Relaxed point defects in YLa3Se6 (Ia-3)

Each is one defect in a periodic cell, named by the atoms that it adds and removes. Nearby atoms may have rearranged, and its site needn't be the most stable one. Unless it was free, the lattice is the bulk crystal's, which may come from another functional.

Ca in place of one La atom (CaLa23Se48Y8, charge +1), relaxed in r2SCAN:
80
Lattice="0 0 -13.7877 0 13.7877 0 13.7877 0 0" pbc="T T T"
La 10.285 0.771 -13.765
La 3.431 13.124 -13.774
La 6.866 3.44 -13.116
La 0.011 10.33 -13.052
Se 4.605 1.654 -12.259
Se 2.227 8.552 -12.256
Se 12.22 2.364 -12.214
Se 9.127 5.228 -12.242
Se 8.282 9.019 -12.168
Se 1.522 4.611 -12.138
Se 5.367 11.503 -12.143
Se 12.062 8.358 -11.555
Se 11.528 12.124 -11.626
Se 8.522 1.523 -11.49
Se 5.21 5.363 -11.528
Se 1.63 12.306 -11.537
Ca 13.368 0.404 -10.449
Y 3.412 10.389 -10.358
Y 3.45 3.444 -10.316
Y 10.356 3.446 -10.327
La 7.476 6.782 -10.283
La 0.629 6.859 -10.348
Y 10.061 10.028 -10.323
La 6.197 13.781 -10.345
Se 12.213 11.688 -9.326
Se 5.197 8.434 -9.165
Se 8.463 12.158 -9.205
Se 1.743 1.558 -9.084
Se 12.137 5.378 -9.129
Se 11.589 1.671 -8.467
Se 5.407 2.267 -8.53
Se 8.442 4.587 -8.504
Se 1.466 9.179 -8.543
Se 2.268 5.268 -8.422
Se 4.58 12.144 -8.417
Se 9.049 8.461 -8.294
La 0.024 3.44 -7.535
La 6.806 10.349 -7.505
La 10.287 13.202 -7.075
La 3.487 0.672 -6.856
La 3.457 7.539 -6.899
La 10.365 6.18 -6.845
La 6.896 3.44 -6.21
La 0.147 10.249 -6.171
Se 9.189 1.627 -5.403
Se 4.633 5.247 -5.359
Se 11.581 8.55 -5.396
Se 8.464 11.554 -5.276
Se 2.32 12.111 -5.339
Se 1.54 2.255 -5.22
Se 12.307 4.615 -5.203
Se 5.357 9.147 -5.205
Se 12.167 12.29 -4.917
Se 5.287 1.518 -4.578
Se 8.56 5.344 -4.587
Se 1.683 8.4 -4.569
Y 10.374 3.425 -3.463
Y 10.399 10.379 -3.5
La 0.651 13.769 -3.47
Y 3.459 3.435 -3.436
La 6.25 6.89 -3.428
La 13.121 6.893 -3.404
Y 3.472 10.349 -3.387
La 7.609 13.772 -3.447
Se 12.122 1.467 -2.266
Se 1.658 5.372 -2.28
Se 8.567 8.488 -2.329
Se 5.273 12.282 -2.266
Se 8.429 2.284 -1.648
Se 5.367 4.629 -1.637
Se 12.252 9.196 -1.624
Se 1.492 11.507 -1.633
Se 2.265 1.625 -1.545
Se 11.512 5.218 -1.523
Se 4.658 8.551 -1.485
Se 9.306 12.147 -1.448
La 0.017 3.428 -0.688
La 6.904 10.37 -0.677
La 3.429 6.235 -0.005
La 10.298 7.506 -0.045

Ca in place of one La atom (CaLa47Se96Y16, charge -1), relaxed in r2SCAN:
160
Lattice="-13.7877 -13.7877 0 -13.7877 0 -13.7877 0 -13.7877 -13.7877" pbc="T T T"
Se -16.059 -15.438 -26.053
Se -19.158 -18.412 -25.925
Se -22.339 -22.208 -25.309
Y -24.131 -24.129 -24.13
La -20.027 -20.683 -24.127
Y -17.238 -17.237 -24.129
La -14.453 -13.788 -24.128
Se -22.336 -19.149 -22.955
Se -19.03 -15.312 -22.951
Se -12.142 -12.265 -22.95
Se -22.212 -25.306 -22.332
Se -19.154 -22.946 -22.338
Se -15.313 -16.056 -22.333
Se -25.31 -22.335 -22.207
Se -18.412 -19.031 -22.205
Se -16.059 -12.138 -22.206
La -20.684 -17.235 -21.345
La -13.791 -10.338 -21.34
La -17.23 -21.349 -20.686
La -24.125 -20.021 -20.685
La -17.239 -14.452 -20.68
La -10.343 -13.127 -20.68
La -20.672 -24.128 -20.026
La -13.791 -17.235 -20.017
Se -18.418 -25.926 -19.157
Se -22.947 -22.336 -19.157
Se -16.06 -19.028 -19.157
Se -11.521 -15.439 -19.158
Se -18.413 -12.14 -19.156
Se -15.309 -22.95 -19.033
Se -22.204 -18.413 -19.03
Se -19.157 -16.057 -19.03
Se -12.265 -11.519 -19.031
Se -15.316 -9.162 -19.032
Se -19.032 -22.203 -18.413
Se -25.925 -19.159 -18.422
Se -12.138 -19.156 -18.413
Se -15.442 -15.313 -18.415
Se -8.547 -12.26 -18.417
Y -17.234 -24.131 -17.248
La -21.344 -20.682 -17.234
La -14.455 -20.682 -17.237
Y -24.135 -17.238 -17.24
Y -17.234 -17.235 -17.223
Y -10.345 -17.229 -17.228
La -20.022 -13.786 -17.226
La -13.127 -13.789 -17.228
La -6.235 -13.791 -17.243
Y -17.235 -10.345 -17.228
Y -10.347 -10.34 -17.23
La -14.444 -6.894 -17.236
Se -15.44 -26.051 -16.055
Se -12.139 -22.209 -16.059
Se -19.031 -19.163 -16.056
Se -22.336 -15.317 -16.053
Se -8.55 -15.31 -16.051
Se -15.438 -12.268 -16.064
Se -12.137 -8.417 -16.05
Se -15.307 -18.414 -15.435
Se -26.053 -16.058 -15.437
Se -12.272 -16.058 -15.439
Se -19.148 -11.527 -15.43
Se -5.37 -11.52 -15.441
Se -8.416 -9.163 -15.44
Se -15.315 -4.626 -15.438
Se -16.06 -22.337 -15.314
Se -22.947 -19.029 -15.314
Se -9.162 -19.031 -15.313
Se -18.418 -15.44 -15.314
Se -4.625 -15.437 -15.315
Se -11.519 -12.138 -15.313
Se -16.06 -8.541 -15.317
La -13.79 -24.129 -14.453
La -20.672 -17.238 -14.444
La -6.897 -17.23 -14.45
La -13.801 -10.353 -14.428
La -10.347 -21.34 -13.787
La -17.229 -20.016 -13.784
La -24.13 -14.45 -13.789
La -10.367 -14.452 -13.76
La -3.451 -13.125 -13.792
La -10.337 -7.556 -13.785
La -17.24 -6.238 -13.786
La -17.201 -13.135 -13.745
La -13.809 -17.183 -13.091
La -20.678 -10.341 -13.132
La -6.897 -10.341 -13.126
La -13.791 -3.45 -13.128
Se -11.529 -19.032 -12.271
Se -22.957 -12.136 -12.266
Se -9.154 -12.135 -12.265
Se -18.424 -8.541 -12.263
Se -4.625 -8.546 -12.264
Se -11.521 -5.24 -12.265
Se -16.063 -15.427 -12.237
Se -15.302 -11.503 -12.15
Se -12.267 -22.955 -12.139
Se -19.154 -18.418 -12.133
Se -22.211 -16.059 -12.138
Se -8.412 -16.057 -12.137
Se -1.526 -11.521 -12.138
Se -12.258 -9.149 -12.134
Se -15.441 -19.162 -11.517
Se -12.139 -15.292 -11.511
Se -19.049 -12.262 -11.52
Se -5.241 -12.265 -11.52
Se -8.548 -8.428 -11.516
Se -15.441 -5.368 -11.52
Se -12.143 -1.524 -11.52
Y -10.37 -17.209 -10.356
Y -17.206 -10.373 -10.352
La -13.129 -20.675 -10.346
Y -17.207 -17.205 -10.332
La -21.347 -13.789 -10.341
Ca -14.461 -13.79 -10.34
La -7.559 -13.788 -10.342
Y -10.368 -10.368 -10.327
Y -3.45 -10.339 -10.342
La -13.128 -6.9 -10.335
La -6.238 -6.894 -10.346
Y -10.344 -3.447 -10.34
Se -19.05 -15.316 -9.163
Se -12.141 -12.28 -9.168
Se -15.443 -8.412 -9.168
Se -1.653 -8.421 -9.161
Se -8.552 -5.37 -9.163
Se -12.258 -18.426 -8.546
Se -15.303 -16.073 -8.534
Se -8.411 -11.521 -8.545
Se -5.37 -9.165 -8.546
Se -12.267 -4.621 -8.542
Se -9.155 -15.442 -8.417
Se -16.062 -12.149 -8.446
Se -11.531 -8.545 -8.415
Se -4.636 -5.247 -8.419
Se -9.17 -1.653 -8.415
La -13.811 -10.387 -7.59
La -6.892 -3.449 -7.551
La -17.202 -14.441 -6.939
La -10.366 -13.124 -6.922
La -3.453 -7.551 -6.896
La -10.349 -6.24 -6.897
La -13.803 -17.221 -6.253
La -6.897 -10.347 -6.233
Se -11.518 -15.44 -5.369
Se -9.162 -8.546 -5.37
Se -2.272 -5.249 -5.365
Se -5.361 -2.261 -5.253
Se -12.273 -11.518 -5.243
Se -8.427 -4.63 -5.241
Se -15.441 -15.308 -4.618
Se -8.549 -12.267 -4.631
Se -5.246 -8.42 -4.625
La -13.126 -13.79 -3.456
Y -10.344 -10.348 -3.454
Y -3.449 -3.445 -3.455
La -7.555 -6.894 -3.446
Se -5.245 -5.369 -2.268
Se -8.425 -9.161 -1.655
Se -11.522 -12.139 -1.523
